Relaxed crystal structures

La8Sc7SbO24 (P-1), relaxed in HSE06:
{"group": "P-1", "cell": {"a": 8.153, "b": 8.159, "c": 9.933, "alpha": 113.52, "beta": 113.42, "gamma": 91.54}, "sites": [["La", "2i", 0.1375, 0.5972, 0.7481], ["La", "2i", 0.15, 0.0982, 0.744], ["La", "2i", 0.3408, 0.3871, 0.25], ["La", "2i", 0.3566, 0.9099, 0.2545], ["Sc", "1a", 0, 0, 0], ["Sc", "1c", 0, 0.5, 0], ["Sc", "1d", 0.5, 0, 0], ["Sc", "2i", 0.2495, 0.2512, 0.4997], ["Sc", "2i", 0.2514, 0.7491, 0.499], ["Sb", "1e", 0.5, 0.5, 0], ["O", "2i", 0.0242, 0.228, 0.5492], ["O", "2i", 0.0238, 0.7246, 0.9479], ["O", "2i", 0.0926, 0.0616, 0.2494], ["O", "2i", 0.176, 0.4717, 0.4404], ["O", "2i", 0.2001, 0.6558, 0.2501], ["O", "2i", 0.204, 0.4134, 0.9325], ["O", "2i", 0.2743, 0.0753, 0.0501], ["O", "2i", 0.306, 0.8387, 0.7485], ["O", "2i", 0.3205, 0.0253, 0.5498], ["O", "2i", 0.4027, 0.4505, 0.7363], ["O", "2i", 0.471, 0.2642, 0.4424], ["O", "2i", 0.4819, 0.793, 0.0649]]}

La8Sc7GaO24 (P-1), relaxed in HSE06:
{"group": "P-1", "cell": {"a": 8.059, "b": 8.066, "c": 9.823, "alpha": 113.74, "beta": 113.57, "gamma": 91.2}, "sites": [["La", "2i", 0.101, 0.144, 0.7508], ["La", "2i", 0.1108, 0.6504, 0.7519], ["La", "2i", 0.3933, 0.8426, 0.2474], ["La", "2i", 0.4043, 0.3612, 0.2468], ["Sc", "1a", 0, 0, 0], ["Sc", "1c", 0, 0.5, 0], ["Sc", "1d", 0.5, 0, 0], ["Sc", "2i", 0.2497, 0.2507, 0.4984], ["Sc", "2i", 0.2513, 0.7512, 0.5007], ["Ga", "1e", 0.5, 0.5, 0], ["O", "2i", 0.025, 0.8227, 0.5507], ["O", "2i", 0.0622, 0.5922, 0.2497], ["O", "2i", 0.0696, 0.7764, 0.0539], ["O", "2i", 0.1586, 0.195, 0.2501], ["O", "2i", 0.2228, 0.0147, 0.9449], ["O", "2i", 0.2308, 0.5279, 0.5541], ["O", "2i", 0.2724, 0.9766, 0.4507], ["O", "2i", 0.28, 0.4823, 0.0468], ["O", "2i", 0.3469, 0.3219, 0.7575], ["O", "2i", 0.4345, 0.7212, 0.9534], ["O", "2i", 0.4415, 0.9072, 0.7509], ["O", "2i", 0.4728, 0.6768, 0.4452]]}

La8BiSc7O24 (P-1), relaxed in HSE06:
{"group": "P-1", "cell": {"a": 8.17, "b": 8.181, "c": 9.953, "alpha": 113.53, "beta": 113.29, "gamma": 91.62}, "sites": [["La", "2i", 0.1437, 0.5882, 0.7443], ["La", "2i", 0.1606, 0.1142, 0.7495], ["La", "2i", 0.3517, 0.405, 0.2578], ["La", "2i", 0.3644, 0.9023, 0.253], ["Bi", "1a", 0, 0, 0], ["Sc", "1c", 0, 0.5, 0], ["Sc", "1d", 0.5, 0, 0], ["Sc", "1e", 0.5, 0.5, 0], ["Sc", "2i", 0.2482, 0.7509, 0.5013], ["Sc", "2i", 0.2502, 0.2481, 0.4998], ["O", "2i", 0.0184, 0.7014, 0.9315], ["O", "2i", 0.0294, 0.2369, 0.5584], ["O", "2i", 0.0988, 0.0461, 0.2673], ["O", "2i", 0.1802, 0.4749, 0.4511], ["O", "2i", 0.1947, 0.662, 0.2521], ["O", "2i", 0.2264, 0.4234, 0.9511], ["O", "2i", 0.2967, 0.8448, 0.7499], ["O", "2i", 0.3033, 0.0908, 0.0737], ["O", "2i", 0.324, 0.0285, 0.561], ["O", "2i", 0.4068, 0.4368, 0.7505], ["O", "2i", 0.4755, 0.775, 0.0519], ["O", "2i", 0.4767, 0.2729, 0.4523]]}

La8Sc7InO24 (P-1), relaxed in HSE06:
{"group": "P-1", "cell": {"a": 8.115, "b": 8.116, "c": 9.89, "alpha": 113.57, "beta": 113.59, "gamma": 91.42}, "sites": [["La", "2i", 0.1413, 0.5967, 0.7502], ["La", "2i", 0.1525, 0.1052, 0.7478], ["La", "2i", 0.3442, 0.3901, 0.2499], ["La", "2i", 0.3578, 0.9058, 0.2516], ["Sc", "1a", 0, 0, 0], ["Sc", "1c", 0, 0.5, 0], ["Sc", "1d", 0.5, 0, 0], ["Sc", "2i", 0.2496, 0.2503, 0.4996], ["Sc", "2i", 0.2503, 0.7496, 0.4996], ["In", "1e", 0.5, 0.5, 0], ["O", "2i", 0.0203, 0.7237, 0.947], ["O", "2i", 0.0257, 0.2294, 0.5517], ["O", "2i", 0.0922, 0.0589, 0.2498], ["O", "2i", 0.1769, 0.4727, 0.4446], ["O", "2i", 0.1941, 0.6574, 0.25], ["O", "2i", 0.2163, 0.4228, 0.942], ["O", "2i", 0.2759, 0.0735, 0.0523], ["O", "2i", 0.3077, 0.8418, 0.7495], ["O", "2i", 0.3219, 0.0261, 0.552], ["O", "2i", 0.4062, 0.4442, 0.7451], ["O", "2i", 0.4725, 0.2676, 0.4453], ["O", "2i", 0.479, 0.7818, 0.0557]]}

La7YSc8O24 (Cm), relaxed in HSE06:
{"group": "Cm", "cell": {"a": 11.262, "b": 16.134, "c": 8.07, "beta": 134.23}, "sites": [["La", "2a", 0, 0, 0], ["La", "2a", 0.0111, 0, 0.502], ["La", "2a", 0.5002, 0, 0.0004], ["La", "4b", 0.4549, 0.2512, 0.4104], ["La", "4b", 0.4659, 0.2491, 0.9068], ["Y", "2a", 0.5231, 0, 0.5108], ["Sc", "4b", 0.2302, 0.3758, 0.454], ["Sc", "4b", 0.2315, 0.3758, 0.9517], ["Sc", "4b", 0.2345, 0.1241, 0.959], ["Sc", "4b", 0.2362, 0.1236, 0.4541], ["O", "2a", 0.1624, 0, 0.9139], ["O", "2a", 0.2815, 0, 0.4216], ["O", "2a", 0.6567, 0, 0.9032], ["O", "2a", 0.7647, 0, 0.4182], ["O", "4b", 0.1845, 0.1529, 0.1562], ["O", "4b", 0.1837, 0.3512, 0.1558], ["O", "4b", 0.199, 0.2501, 0.4862], ["O", "4b", 0.2717, 0.405, 0.7437], ["O", "4b", 0.2799, 0.0987, 0.7511], ["O", "4b", 0.3008, 0.2499, 0.9904], ["O", "4b", 0.4816, 0.0943, 0.2614], ["O", "4b", 0.4818, 0.3496, 0.6592], ["O", "4b", 0.4836, 0.1543, 0.66], ["O", "4b", 0.4842, 0.4039, 0.2477]]}

La8Sc7AlO24 (P-1), relaxed in HSE06:
{"group": "P-1", "cell": {"a": 8.036, "b": 8.045, "c": 9.8, "alpha": 113.78, "beta": 113.64, "gamma": 91.06}, "sites": [["La", "2i", 0.1043, 0.1455, 0.751], ["La", "2i", 0.1134, 0.6489, 0.7539], ["La", "2i", 0.3939, 0.8424, 0.2475], ["La", "2i", 0.4033, 0.3626, 0.2447], ["Sc", "1a", 0, 0, 0], ["Sc", "1c", 0, 0.5, 0], ["Sc", "1d", 0.5, 0, 0], ["Sc", "2i", 0.2497, 0.2515, 0.4984], ["Sc", "2i", 0.2518, 0.7514, 0.5012], ["Al", "1e", 0.5, 0.5, 0], ["O", "2i", 0.0239, 0.8229, 0.5484], ["O", "2i", 0.0645, 0.592, 0.2496], ["O", "2i", 0.0677, 0.7763, 0.0543], ["O", "2i", 0.1588, 0.196, 0.2504], ["O", "2i", 0.2225, 0.0118, 0.9438], ["O", "2i", 0.2311, 0.5287, 0.5551], ["O", "2i", 0.2748, 0.9788, 0.454], ["O", "2i", 0.2832, 0.4837, 0.0426], ["O", "2i", 0.3511, 0.3305, 0.7636], ["O", "2i", 0.4399, 0.7184, 0.9572], ["O", "2i", 0.4414, 0.9067, 0.7514], ["O", "2i", 0.4724, 0.6766, 0.4442]]}

La8LuSc7O24 (P-1), relaxed in HSE06:
{"group": "P-1", "cell": {"a": 8.132, "b": 8.133, "c": 9.907, "alpha": 113.62, "beta": 113.49, "gamma": 91.42}, "sites": [["La", "2i", 0.1423, 0.5921, 0.7476], ["La", "2i", 0.1574, 0.1107, 0.7493], ["La", "2i", 0.3503, 0.3976, 0.2535], ["La", "2i", 0.3618, 0.9022, 0.252], ["Lu", "1a", 0, 0, 0], ["Sc", "1c", 0, 0.5, 0], ["Sc", "1d", 0.5, 0, 0], ["Sc", "1e", 0.5, 0.5, 0], ["Sc", "2i", 0.2491, 0.2484, 0.4988], ["Sc", "2i", 0.2495, 0.7498, 0.5007], ["O", "2i", 0.0199, 0.7141, 0.9406], ["O", "2i", 0.0276, 0.2335, 0.5553], ["O", "2i", 0.0942, 0.0522, 0.257], ["O", "2i", 0.1789, 0.4736, 0.4483], ["O", "2i", 0.1935, 0.659, 0.251], ["O", "2i", 0.2248, 0.4256, 0.9485], ["O", "2i", 0.2875, 0.0804, 0.061], ["O", "2i", 0.3036, 0.8424, 0.7498], ["O", "2i", 0.3228, 0.0271, 0.5564], ["O", "2i", 0.407, 0.4389, 0.75], ["O", "2i", 0.4744, 0.2702, 0.4487], ["O", "2i", 0.4786, 0.776, 0.0529]]}

La8Sc7SbO24 (P1), no spin, relaxed in HSE06:
{"group": "P1", "cell": {"a": 8.155, "b": 8.164, "c": 9.965, "alpha": 113.68, "beta": 113.83, "gamma": 91.07}, "sites": [["La", "1a", 0.1375, 0.5972, 0.7481], ["La", "1a", 0.8582, 0.4001, 0.2539], ["La", "1a", 0.1415, 0.0997, 0.7472], ["La", "1a", 0.8449, 0.9023, 0.2586], ["La", "1a", 0.3269, 0.386, 0.2424], ["La", "1a", 0.6502, 0.6136, 0.7449], ["La", "1a", 0.3531, 0.9104, 0.2564], ["La", "1a", 0.6391, 0.0936, 0.7496], ["Sc", "1a", -0.0071, -0.003, 0.0011], ["Sc", "1a", -0.0106, 0.4971, -0.0007], ["Sc", "1a", 0.4981, 0.0029, 0.005], ["Sc", "1a", 0.2472, 0.2528, 0.4996], ["Sc", "1a", 0.7459, 0.7512, 0.5009], ["Sc", "1a", 0.2451, 0.7515, 0.4986], ["Sc", "1a", 0.7437, 0.2529, 0.5021], ["Sb", "1a", 0.4997, 0.5024, 0.0079], ["O", "1a", 0.0251, 0.2383, 0.558], ["O", "1a", 0.9708, 0.7751, 0.4537], ["O", "1a", 0.0207, 0.7194, 0.948], ["O", "1a", 0.9618, 0.2704, 0.0528], ["O", "1a", 0.0852, 0.0597, 0.2491], ["O", "1a", 0.8996, 0.9368, 0.7508], ["O", "1a", 0.1719, 0.473, 0.4372], ["O", "1a", 0.82, 0.5297, 0.5573], ["O", "1a", 0.1842, 0.66, 0.2502], ["O", "1a", 0.7919, 0.3445, 0.7501], ["O", "1a", 0.1905, 0.3909, 0.9533], ["O", "1a", 0.773, 0.5761, 0.0659], ["O", "1a", 0.2687, 0.07, 0.0514], ["O", "1a", 0.7188, 0.9228, 0.9484], ["O", "1a", 0.3041, 0.8433, 0.752], ["O", "1a", 0.6949, 0.1644, 0.2561], ["O", "1a", 0.3179, 0.0291, 0.5539], ["O", "1a", 0.6793, 0.9784, 0.454], ["O", "1a", 0.3999, 0.4563, 0.7249], ["O", "1a", 0.5875, 0.5547, 0.2529], ["O", "1a", 0.4645, 0.2603, 0.4362], ["O", "1a", 0.5218, 0.7368, 0.5521], ["O", "1a", 0.4973, 0.8073, 0.0821], ["O", "1a", 0.5285, 0.2235, 0.954]]}
